Relaxed structures: Ni(111) on MoN(0001) (δ-MoN structure)

The metal film is strained to fit the substrate, and the learned potential PET-MAD placed it. DFT then relaxed the substrate's upper half and the film's two nearest planes, with the rest of the film rigid.

The substrate's slab alone (48 Mo and 48 N atoms), relaxed in r2SCAN+rVV10:
96
Lattice="-8.5851 4.9566 0 0 -9.9133 0 0 0 29.0705" pbc="T T F"
N -1.439 -9.08 5.5
N -2.871 -6.617 5.509
N -7.153 -4.122 5.507
N -4.301 -4.123 5.5
N -1.429 -4.122 5.507
N -5.732 -1.66 5.509
N -0.009 -1.66 5.509
N -7.163 0.833 5.5
N -4.291 0.835 5.507
Mo -1.475 -7.459 6.607
Mo -5.726 -4.912 6.609
Mo -0.003 -4.912 6.609
Mo -7.111 -2.505 6.612
Mo -4.337 -2.502 6.607
Mo -1.388 -2.505 6.612
Mo -2.865 0.045 6.609
Mo -7.198 2.454 6.607
Mo -4.25 2.451 6.612
Mo -2.863 -4.957 6.669
Mo -5.725 0 6.669
Mo -0.001 0 6.669
N -8.582 -1.658 7.914
N -2.858 -1.658 7.914
N -5.72 3.298 7.914
N -1.452 -9.073 8.061
N -2.861 -6.61 8.106
N -7.145 -4.136 8.093
N -4.314 -4.116 8.061
N -1.422 -4.136 8.093
N -5.722 -1.653 8.106
N -7.176 0.84 8.061
N -4.283 0.821 8.093
N -8.584 3.303 8.106
Mo -7.264 -2.44 9.449
Mo -1.541 -2.44 9.449
Mo -4.403 2.517 9.449
Mo -0.07 -9.855 9.484
Mo -1.311 -7.408 9.453
Mo -5.675 -5.083 9.457
Mo -2.931 -4.899 9.484
Mo -4.173 -2.451 9.453
Mo -8.537 -0.127 9.457
Mo -2.813 -0.127 9.457
Mo -5.793 0.058 9.484
Mo -7.034 2.506 9.453
N -5.723 -3.304 10.747
N 0 -3.304 10.747
N -2.862 1.652 10.747
N 0 -8.262 10.925
N -4.292 -5.782 10.925
N -1.432 -5.782 10.925
N -2.862 -3.305 10.925
N -7.154 -0.826 10.925
N -4.293 -0.826 10.925
N -1.43 -0.826 10.925
N -5.723 1.651 10.925
N -7.155 4.131 10.925
Mo -1.497 -7.503 12.273
Mo -8.558 -4.97 12.286
Mo -2.834 -4.97 12.286
Mo -5.742 -4.822 12.288
Mo -0.018 -4.822 12.288
Mo -7.106 -2.539 12.268
Mo -4.358 -2.546 12.273
Mo -1.383 -2.539 12.268
Mo -5.696 -0.013 12.286
Mo -2.88 0.134 12.288
Mo -7.22 2.41 12.273
Mo -4.244 2.418 12.268
N -1.416 -9.075 13.704
N -5.732 -6.589 13.672
N -0.009 -6.589 13.672
N -4.278 -4.118 13.704
N -2.87 -1.632 13.672
N -7.14 0.839 13.704
N -7.16 -4.117 13.761
N -1.436 -4.117 13.761
N -4.298 0.839 13.761
Mo -4.27 -7.38 14.991
Mo -7.132 -2.423 14.991
Mo -1.408 -2.423 14.991
Mo -0.019 -9.861 15.108
Mo -1.427 -7.441 15.075
Mo -5.686 -4.937 15.077
Mo -2.881 -4.904 15.108
Mo -4.289 -2.484 15.075
Mo -8.548 0.019 15.077
Mo -2.824 0.019 15.077
Mo -5.743 0.053 15.108
Mo -7.151 2.472 15.075
N -2.868 -6.594 16.066
N -5.73 -1.638 16.066
N -0.007 -1.638 16.066
N -1.425 -9.054 16.213
N -4.287 -4.097 16.213
N -7.148 0.859 16.213

The strained film alone (64 Ni atoms), relaxed in r2SCAN+rVV10:
64
Lattice="-8.5851 4.9566 0 0 -9.9133 0 0 0 29.0705" pbc="T T F"
Ni -1.973 -8.734 18.476
Ni -4.119 -7.495 18.476
Ni -6.266 -6.256 18.476
Ni -1.973 -6.256 18.476
Ni -8.412 -5.017 18.476
Ni -4.119 -5.017 18.476
Ni -6.266 -3.778 18.476
Ni -1.973 -3.778 18.476
Ni -8.412 -2.539 18.476
Ni -4.119 -2.539 18.476
Ni -6.266 -1.299 18.476
Ni -1.973 -1.299 18.476
Ni -8.412 -0.06 18.476
Ni -4.119 -0.06 18.476
Ni -6.266 1.179 18.476
Ni -8.412 2.418 18.476
Ni -1.258 -7.495 20.445
Ni -3.404 -6.256 20.444
Ni -5.55 -5.017 20.444
Ni -1.258 -5.017 20.444
Ni -7.697 -3.778 20.445
Ni -3.404 -3.778 20.444
Ni -5.55 -2.538 20.444
Ni -1.258 -2.538 20.445
Ni -7.697 -1.299 20.445
Ni -3.404 -1.299 20.444
Ni -5.55 -0.06 20.444
Ni -1.258 -0.06 20.445
Ni -7.697 1.179 20.445
Ni -3.404 1.179 20.444
Ni -5.55 2.418 20.444
Ni -7.697 3.657 20.445
Ni -0.543 -8.735 22.426
Ni -2.689 -7.496 22.426
Ni -4.836 -6.256 22.426
Ni -0.543 -6.256 22.426
Ni -6.982 -5.017 22.426
Ni -2.689 -5.017 22.426
Ni -4.836 -3.778 22.426
Ni -0.543 -3.778 22.426
Ni -6.982 -2.539 22.426
Ni -2.689 -2.539 22.426
Ni -4.836 -1.3 22.426
Ni -0.543 -1.3 22.426
Ni -6.982 -0.061 22.426
Ni -2.689 -0.061 22.426
Ni -4.836 1.178 22.426
Ni -6.982 2.418 22.426
Ni -1.974 -8.735 24.427
Ni -4.12 -7.496 24.427
Ni -6.267 -6.257 24.427
Ni -1.974 -6.257 24.427
Ni -8.413 -5.017 24.427
Ni -4.12 -5.017 24.427
Ni -6.267 -3.778 24.427
Ni -1.974 -3.778 24.427
Ni -8.413 -2.539 24.427
Ni -4.12 -2.539 24.427
Ni -6.267 -1.3 24.427
Ni -1.974 -1.3 24.427
Ni -8.413 -0.061 24.427
Ni -4.12 -0.061 24.427
Ni -6.267 1.178 24.427
Ni -8.413 2.418 24.427
